Relaxed structures from a DFT study of MoI4 adsorbed on Si-terminated Mo3Si(110)

They can include metastable forms and reference structures, such as a clean host or a free molecule. Learned potentials proposed many of the starting structures, and made any amorphous part.

A slab (I4Mo49Si24), relaxed in rev-vdW-DF2 with the first 32 atoms held:
77
Lattice="11.9807 0 0 -3.9936 11.2955 0 0 0 22.5" pbc="T T F"
Si 5.99 0 6
Si 9.984 1.412 6
Si 1.997 2.824 6
Si 5.99 4.236 6
Si -1.997 5.648 6
Si 1.997 7.06 6
Si 5.99 8.472 6
Si -1.997 9.884 6
Mo 0.499 0.706 6.865
Mo 3.494 0.706 6.865
Mo -0.499 3.53 6.865
Mo 8.486 3.53 6.865
Mo 4.493 6.354 6.865
Mo 7.488 6.354 6.865
Mo 0.499 9.178 6.865
Mo 3.494 9.178 6.865
Mo 7.987 0.706 7.729
Mo 5.99 2.118 7.729
Mo 3.994 3.53 7.729
Mo 1.997 4.942 7.729
Mo 0 6.354 7.729
Mo -1.997 7.766 7.729
Mo 7.987 9.178 7.729
Mo 5.99 10.589 7.729
Mo 1.498 2.118 8.594
Mo 10.483 2.118 8.594
Mo 6.489 4.942 8.594
Mo 9.485 4.942 8.594
Mo 2.496 7.766 8.594
Mo 5.491 7.766 8.594
Mo -1.498 10.589 8.594
Mo 1.498 10.589 8.594
Si 0.011 0.015 9.425
Si 3.993 1.401 9.435
Si 8.003 2.835 9.445
Si -0.01 4.232 9.435
Si 3.999 5.655 9.428
Si 0.005 8.49 9.445
Si 7.987 7.058 9.463
Si 3.992 9.883 9.463
Mo 9.449 0.62 10.32
Mo 6.569 0.775 10.316
Mo 5.432 3.445 10.322
Mo 2.558 3.618 10.319
Mo 1.438 6.27 10.322
Mo -1.459 6.451 10.316
Mo -2.565 9.116 10.32
Mo 6.529 9.234 10.284
Mo 2.014 0.723 11.149
Mo 0.011 2.139 11.149
Mo 9.993 3.536 11.167
Mo 7.988 4.943 11.164
Mo 5.976 6.332 11.153
Mo 3.978 7.745 11.153
Mo 1.998 9.178 11.164
Mo 0.003 10.601 11.167
Mo 4.458 2.062 12.12
Mo 7.563 2.189 12.091
Mo 0.458 4.891 12.12
Mo 3.533 4.997 12.116
Mo -0.457 7.861 12.091
Mo 7.576 10.714 12.089
Mo 8.41 7.668 12.19
Mo 4.426 10.485 12.189
Si 6.045 0.081 12.684
Si 9.973 1.388 12.745
Si 2.041 2.887 12.695
Si 5.958 4.166 12.694
Si -1.939 5.726 12.684
Si 1.941 7.005 12.694
Si 6.012 8.503 12.651
Si -2.015 9.865 12.745
Mo 7.112 10.059 14.368
I 7.857 7.42 15.031
I 4.375 9.88 15.031
I 10.669 1.406 15.386
I -2.232 10.531 15.385

A slab (I4Mo49Si24), relaxed in rev-vdW-DF2 with the first 32 atoms held:
77
Lattice="11.9807 0 0 -3.9936 11.2955 0 0 0 22.5" pbc="T T F"
Si 5.99 0 6
Si 9.984 1.412 6
Si 1.997 2.824 6
Si 5.99 4.236 6
Si -1.997 5.648 6
Si 1.997 7.06 6
Si 5.99 8.472 6
Si -1.997 9.884 6
Mo 0.499 0.706 6.865
Mo 3.494 0.706 6.865
Mo -0.499 3.53 6.865
Mo 8.486 3.53 6.865
Mo 4.493 6.354 6.865
Mo 7.488 6.354 6.865
Mo 0.499 9.178 6.865
Mo 3.494 9.178 6.865
Mo 7.987 0.706 7.729
Mo 5.99 2.118 7.729
Mo 3.994 3.53 7.729
Mo 1.997 4.942 7.729
Mo 0 6.354 7.729
Mo -1.997 7.766 7.729
Mo 7.987 9.178 7.729
Mo 5.99 10.589 7.729
Mo 1.498 2.118 8.594
Mo 10.483 2.118 8.594
Mo 6.489 4.942 8.594
Mo 9.485 4.942 8.594
Mo 2.496 7.766 8.594
Mo 5.491 7.766 8.594
Mo -1.498 10.589 8.594
Mo 1.498 10.589 8.594
Si 0.005 0.007 9.429
Si 7.992 2.842 9.445
Si 4.004 5.663 9.425
Si 7.987 7.049 9.435
Si 0.016 8.482 9.445
Si 3.984 9.879 9.435
Si 3.993 1.41 9.463
Si -0.001 4.235 9.462
Mo 9.425 0.623 10.322
Mo 6.529 0.803 10.316
Mo 5.422 3.469 10.32
Mo 2.535 3.586 10.284
Mo 1.462 6.268 10.32
Mo -1.418 6.423 10.316
Mo -2.555 9.093 10.323
Mo 6.552 9.265 10.32
Mo 6.007 6.371 11.149
Mo 4.005 7.787 11.149
Mo 1.982 0.684 11.153
Mo -0.016 2.097 11.153
Mo 9.985 3.531 11.164
Mo 7.99 4.953 11.166
Mo 2.006 9.184 11.166
Mo 0 10.59 11.164
Mo 7.529 2.213 12.091
Mo 3.582 5.066 12.089
Mo 8.453 7.71 12.121
Mo -0.424 7.837 12.092
Mo 4.451 10.538 12.12
Mo 7.527 10.644 12.116
Mo 4.416 2.02 12.189
Mo 0.433 4.838 12.189
Si 6.048 0.078 12.684
Si 9.928 1.357 12.694
Si 2.02 2.855 12.652
Si 5.971 4.217 12.746
Si -1.942 5.728 12.684
Si 1.986 7.036 12.745
Si 6.035 8.535 12.696
Si -2.029 9.814 12.694
Mo 3.124 4.41 14.367
I 3.869 1.771 15.031
I 0.388 4.233 15.03
I 5.759 4.88 15.389
I 2.691 7.053 15.386

A slab (I4Mo49Si24), relaxed in rev-vdW-DF2 with the first 32 atoms held:
77
Lattice="11.9807 0 0 -3.9936 11.2955 0 0 0 22.5" pbc="T T F"
Si 5.99 0 6
Si 9.984 1.412 6
Si 1.997 2.824 6
Si 5.99 4.236 6
Si -1.997 5.648 6
Si 1.997 7.06 6
Si 5.99 8.472 6
Si -1.997 9.884 6
Mo 0.499 0.706 6.865
Mo 3.494 0.706 6.865
Mo -0.499 3.53 6.865
Mo 8.486 3.53 6.865
Mo 4.493 6.354 6.865
Mo 7.488 6.354 6.865
Mo 0.499 9.178 6.865
Mo 3.494 9.178 6.865
Mo 7.987 0.706 7.729
Mo 5.99 2.118 7.729
Mo 3.994 3.53 7.729
Mo 1.997 4.942 7.729
Mo 0 6.354 7.729
Mo -1.997 7.766 7.729
Mo 7.987 9.178 7.729
Mo 5.99 10.589 7.729
Mo 1.498 2.118 8.594
Mo 10.483 2.118 8.594
Mo 6.489 4.942 8.594
Mo 9.485 4.942 8.594
Mo 2.496 7.766 8.594
Mo 5.491 7.766 8.594
Mo -1.498 10.589 8.594
Mo 1.498 10.589 8.594
Si 0.005 0.008 9.428
Si 7.992 2.842 9.445
Si 4.004 5.663 9.425
Si 7.987 7.049 9.435
Si 0.016 8.482 9.445
Si 3.983 9.879 9.436
Si 3.993 1.41 9.463
Si -0.001 4.235 9.463
Mo 9.425 0.623 10.322
Mo 6.529 0.804 10.316
Mo 5.422 3.468 10.32
Mo 2.536 3.586 10.284
Mo 1.462 6.268 10.32
Mo -1.418 6.423 10.316
Mo -2.555 9.093 10.323
Mo 6.552 9.265 10.319
Mo 6.007 6.371 11.149
Mo 4.004 7.787 11.149
Mo 1.982 0.684 11.153
Mo -0.015 2.097 11.153
Mo 9.985 3.531 11.164
Mo 7.99 4.953 11.167
Mo 2.006 9.184 11.167
Mo 0.001 10.591 11.164
Mo 7.53 2.213 12.091
Mo 3.583 5.067 12.089
Mo 8.452 7.709 12.12
Mo -0.423 7.837 12.091
Mo 4.451 10.538 12.12
Mo 7.527 10.645 12.116
Mo 4.416 2.021 12.189
Mo 0.433 4.837 12.189
Si 6.048 0.078 12.684
Si 9.929 1.358 12.694
Si 2.019 2.856 12.651
Si 5.971 4.217 12.745
Si -1.942 5.728 12.684
Si 1.986 7.035 12.745
Si 6.035 8.535 12.695
Si -2.029 9.813 12.694
Mo 3.121 4.412 14.368
I 3.867 1.773 15.031
I 0.384 4.234 15.031
I 5.757 4.884 15.386
I 2.685 7.055 15.386

A slab (I4Mo49Si24), relaxed in rev-vdW-DF2 with the first 32 atoms held:
77
Lattice="11.9807 0 0 -3.9936 11.2955 0 0 0 22.5" pbc="T T F"
Si 5.99 0 6
Si 9.984 1.412 6
Si 1.997 2.824 6
Si 5.99 4.236 6
Si -1.997 5.648 6
Si 1.997 7.06 6
Si 5.99 8.472 6
Si -1.997 9.884 6
Mo 0.499 0.706 6.865
Mo 3.494 0.706 6.865
Mo -0.499 3.53 6.865
Mo 8.486 3.53 6.865
Mo 4.493 6.354 6.865
Mo 7.488 6.354 6.865
Mo 0.499 9.178 6.865
Mo 3.494 9.178 6.865
Mo 7.987 0.706 7.729
Mo 5.99 2.118 7.729
Mo 3.994 3.53 7.729
Mo 1.997 4.942 7.729
Mo 0 6.354 7.729
Mo -1.997 7.766 7.729
Mo 7.987 9.178 7.729
Mo 5.99 10.589 7.729
Mo 1.498 2.118 8.594
Mo 10.483 2.118 8.594
Mo 6.489 4.942 8.594
Mo 9.485 4.942 8.594
Mo 2.496 7.766 8.594
Mo 5.491 7.766 8.594
Mo -1.498 10.589 8.594
Mo 1.498 10.589 8.594
Si 0.005 0.008 9.428
Si 7.992 2.843 9.445
Si 4.004 5.663 9.425
Si 7.987 7.049 9.435
Si 0.016 8.482 9.445
Si 3.984 9.88 9.436
Si 3.993 1.41 9.463
Si -0.001 4.235 9.463
Mo 9.425 0.623 10.322
Mo 6.529 0.804 10.316
Mo 5.422 3.468 10.32
Mo 2.536 3.586 10.284
Mo 1.462 6.268 10.32
Mo -1.418 6.423 10.316
Mo -2.555 9.093 10.323
Mo 6.552 9.266 10.319
Mo 6.007 6.371 11.149
Mo 4.004 7.788 11.149
Mo 1.982 0.684 11.153
Mo -0.015 2.097 11.153
Mo 9.985 3.531 11.164
Mo 7.99 4.953 11.167
Mo 2.006 9.184 11.167
Mo 0 10.591 11.164
Mo 7.53 2.213 12.091
Mo 3.583 5.067 12.088
Mo 8.452 7.709 12.12
Mo -0.423 7.837 12.092
Mo 4.451 10.538 12.12
Mo 7.527 10.645 12.115
Mo 4.416 2.021 12.189
Mo 0.433 4.837 12.189
Si 6.048 0.079 12.684
Si 9.928 1.358 12.694
Si 2.02 2.856 12.651
Si 5.971 4.217 12.745
Si -1.942 5.728 12.684
Si 1.985 7.035 12.745
Si 6.035 8.535 12.695
Si -2.029 9.814 12.694
Mo 3.119 4.413 14.368
I 3.862 1.774 15.032
I 0.382 4.235 15.031
I 5.755 4.884 15.384
I 2.683 7.056 15.387
